Relaxed structures: Fm-3m CaS(100) on Fdd2 Au2O3(010)

5 cells of CaS(100) on 4 of Au2O3(010), with [011] along [001]; the film is strained by +4.9% and −4.3% in the plane and +0.0% along its normal. The learned potential PET-MAD placed the film on the substrate, for up to three pairs of terminations. DFT then relaxed up to 6 Å on each side of the interface, with the rest of the substrate held and the rest of the film rigid, and the same atoms of each slab alone.

The interface (56 Au, 35 Ca, 84 O and 35 S atoms), relaxed in r2SCAN+rVV10:
210
Lattice="3.8468 0 0 0 21.0839 0 0 0 53.76" pbc="T T F"
O 3.016 2.662 6.722
O 1.093 7.933 6.722
O 3.016 13.204 6.722
O 1.093 18.475 6.722
Au 0.563 1.391 7.236
Au 2.486 6.662 7.236
Au 0.563 11.933 7.236
Au 2.486 17.204 7.236
O 3.843 5.267 7.502
O 1.919 10.538 7.502
O 3.843 15.809 7.502
O 1.919 21.08 7.502
Au 2.688 3.848 8.24
Au 0.764 9.119 8.24
Au 2.688 14.39 8.24
Au 0.764 19.66 8.24
O 1.327 2.453 8.862
O 3.25 7.724 8.862
O 1.327 12.995 8.862
O 3.25 18.266 8.862
O 2.38 5.088 9.877
O 0.456 10.359 9.877
O 2.38 15.63 9.877
O 0.456 20.901 9.877
Au 1.875 1.235 10.36
Au 3.799 6.506 10.36
Au 1.875 11.777 10.36
Au 3.799 17.048 10.36
O 3.131 2.629 10.948
O 1.208 7.9 10.948
O 3.131 13.171 10.948
O 1.208 18.442 10.948
Au 1.897 4.037 11.521
Au 3.821 9.308 11.521
Au 1.897 14.579 11.521
Au 3.821 19.85 11.521
O 2.405 0.192 11.997
O 0.482 5.463 11.997
O 2.405 10.734 11.997
O 0.482 16.005 11.997
O 1.444 2.827 13.095
O 3.367 8.098 13.095
O 1.444 13.369 13.095
O 3.367 18.64 13.095
Au 2.864 1.401 13.566
Au 0.94 6.672 13.566
Au 2.864 11.943 13.566
Au 0.94 17.214 13.566
O 0.26 0 14.154
O 2.184 5.271 14.154
O 0.26 10.542 14.154
O 2.184 15.813 14.154
Au 0.94 3.87 14.741
Au 2.864 9.141 14.741
Au 0.94 14.412 14.741
Au 2.864 19.683 14.741
O 3.367 2.444 15.212
O 1.444 7.715 15.212
O 3.367 12.986 15.212
O 1.444 18.257 15.212
O 0.482 5.079 16.311
O 2.405 10.35 16.311
O 0.482 15.621 16.311
O 2.405 20.892 16.311
Au 3.825 1.234 16.782
Au 1.902 6.505 16.782
Au 3.825 11.776 16.782
Au 1.902 17.047 16.782
O 1.222 2.635 17.369
O 3.146 7.906 17.369
O 1.222 13.177 17.369
O 3.146 18.448 17.369
Au 3.825 4.037 17.957
Au 1.902 9.307 17.957
Au 3.825 14.579 17.957
Au 1.902 19.849 17.957
O 0.482 0.192 18.428
O 2.405 5.463 18.428
O 0.482 10.734 18.428
O 2.405 16.005 18.428
O 3.367 2.827 19.526
O 1.444 8.098 19.526
O 3.367 13.369 19.526
O 1.444 18.64 19.526
Au 0.94 1.401 19.997
Au 2.864 6.672 19.997
Au 0.94 11.943 19.997
Au 2.864 17.214 19.997
O 2.184 0 20.585
O 0.26 5.271 20.585
O 2.184 10.542 20.585
O 0.26 15.813 20.585
Au 2.864 3.87 21.172
Au 0.94 9.141 21.172
Au 2.864 14.412 21.172
Au 0.94 19.683 21.172
O 1.444 2.444 21.643
O 3.367 7.715 21.643
O 1.444 12.986 21.643
O 3.367 18.257 21.643
O 2.405 5.079 22.742
O 0.482 10.35 22.742
O 2.405 15.621 22.742
O 0.482 20.892 22.742
Au 0.002 6.516 23.218
Au 1.905 11.766 23.201
Au 3.798 17.042 23.174
Au 1.89 1.237 23.261
O 3.167 2.617 23.819
O 1.226 7.931 23.802
O 3.139 13.165 23.779
O 1.147 18.457 23.796
Au 1.863 14.541 24.329
Au 1.987 4.062 24.398
Au 3.837 9.331 24.388
Au 3.75 19.843 24.398
O 0.418 15.921 24.741
O 0.595 5.52 24.87
O 2.417 10.74 24.859
O 2.376 0.211 24.969
O 1.323 13.341 25.837
O 3.175 18.578 25.862
O 1.637 2.912 25.994
O 3.407 8.197 25.98
Au 0.715 17.077 26.34
Au 1.031 6.763 26.433
Au 2.767 11.988 26.426
Au 2.942 1.402 26.578
O 2.409 5.462 26.974
O 2.052 15.759 27.074
O 0.189 10.704 27.251
O 3.716 20.852 27.462
Au 2.751 9.248 27.647
Au 0.806 14.303 27.636
Au 1.268 3.994 27.672
Au 2.35 19.368 27.699
O 3.71 2.527 28.093
O 1.487 7.761 28.107
O 3.151 13.029 28.062
O 0.976 17.921 28.064
Ca 2.763 16.696 29.125
Ca 3.492 7.261 29.549
Ca 0.433 11.889 29.597
S 1.526 5.25 29.782
S 2.35 9.96 29.837
Ca 3.812 21.054 29.769
S 0.75 14.859 29.91
S 1.975 19.209 30.053
Ca 3.582 3.369 30.202
S 1.781 1.617 30.403
S 3.716 7.715 32.618
S 3.779 11.998 32.622
Ca 1.839 9.853 32.729
Ca 1.818 14.211 32.731
S 3.705 16.267 32.818
Ca 1.75 5.613 32.864
Ca 1.788 18.373 32.856
S 3.725 20.421 32.904
Ca 1.786 1.398 32.983
S 3.679 3.614 32.956
S 1.797 1.461 35.657
Ca 3.72 3.569 35.657
S 1.797 5.677 35.657
Ca 3.72 7.786 35.657
S 1.797 9.894 35.657
Ca 3.72 12.003 35.657
S 1.797 14.111 35.657
Ca 3.72 16.22 35.657
S 1.797 18.328 35.657
Ca 3.72 20.436 35.657
Ca 1.797 1.461 38.498
S 3.72 3.569 38.498
Ca 1.797 5.677 38.498
S 3.72 7.786 38.498
Ca 1.797 9.894 38.498
S 3.72 12.003 38.498
Ca 1.797 14.111 38.498
S 3.72 16.22 38.498
Ca 1.797 18.328 38.498
S 3.72 20.436 38.498
S 1.797 1.461 41.339
Ca 3.72 3.569 41.339
S 1.797 5.677 41.339
Ca 3.72 7.786 41.339
S 1.797 9.894 41.339
Ca 3.72 12.003 41.339
S 1.797 14.111 41.339
Ca 3.72 16.22 41.339
S 1.797 18.328 41.339
Ca 3.72 20.436 41.339
Ca 1.8 1.46 44.189
S 3.721 3.568 44.153
Ca 1.8 5.677 44.189
S 3.721 7.785 44.153
Ca 1.8 9.893 44.189
S 3.721 12.002 44.153
Ca 1.8 14.11 44.189
S 3.721 16.218 44.153
Ca 1.8 18.327 44.189
S 3.721 20.435 44.153
Ca 3.724 3.566 46.936
Ca 3.724 7.783 46.936
Ca 3.724 12 46.936
Ca 3.724 16.216 46.936
Ca 3.724 20.433 46.936
S 1.8 1.459 47.021
S 1.8 5.675 47.021
S 1.8 9.892 47.021
S 1.8 14.109 47.021
S 1.8 18.326 47.021

The strained slab of Fm-3m CaS(100) alone (35 Ca and 35 S atoms), relaxed in r2SCAN+rVV10:
70
Lattice="3.8468 0 0 0 21.0839 0 0 0 30.24" pbc="T T F"
S 1.817 1.461 6.595
S 1.817 5.678 6.595
S 1.817 9.895 6.595
S 1.817 14.112 6.595
S 1.817 18.328 6.595
Ca 3.74 3.569 6.691
Ca 3.741 7.786 6.691
Ca 3.741 12.003 6.691
Ca 3.741 16.22 6.691
Ca 3.74 20.436 6.691
Ca 1.816 1.462 9.436
Ca 1.816 5.679 9.436
Ca 1.816 9.896 9.436
Ca 1.816 14.112 9.436
Ca 1.816 18.329 9.436
S 3.739 3.571 9.459
S 3.739 7.787 9.459
S 3.739 12.004 9.459
S 3.739 16.221 9.459
S 3.739 20.438 9.459
S 1.815 1.463 12.279
Ca 3.738 3.572 12.279
S 1.815 5.68 12.279
Ca 3.738 7.788 12.279
S 1.815 9.897 12.279
Ca 3.738 12.005 12.279
S 1.815 14.114 12.279
Ca 3.738 16.222 12.279
S 1.815 18.331 12.279
Ca 3.738 20.439 12.279
Ca 1.815 1.463 15.121
S 3.738 3.572 15.121
Ca 1.815 5.68 15.121
S 3.738 7.788 15.121
Ca 1.815 9.897 15.121
S 3.738 12.005 15.121
Ca 1.815 14.114 15.121
S 3.738 16.222 15.121
Ca 1.815 18.331 15.121
S 3.738 20.439 15.121
S 1.815 1.463 17.962
Ca 3.738 3.572 17.962
S 1.815 5.68 17.962
Ca 3.738 7.788 17.962
S 1.815 9.897 17.962
Ca 3.738 12.005 17.962
S 1.815 14.114 17.962
Ca 3.738 16.222 17.962
S 1.815 18.331 17.962
Ca 3.738 20.439 17.962
Ca 1.818 1.462 20.812
S 3.739 3.571 20.776
Ca 1.818 5.679 20.812
S 3.739 7.787 20.776
Ca 1.818 9.896 20.812
S 3.739 12.004 20.776
Ca 1.818 14.113 20.812
S 3.739 16.221 20.776
Ca 1.818 18.33 20.812
S 3.739 20.438 20.776
S 1.818 1.461 23.644
Ca 3.742 3.569 23.559
S 1.818 5.678 23.644
Ca 3.742 7.785 23.559
S 1.818 9.895 23.644
Ca 3.742 12.002 23.559
S 1.818 14.111 23.644
Ca 3.742 16.219 23.559
S 1.818 18.328 23.644
Ca 3.742 20.436 23.559
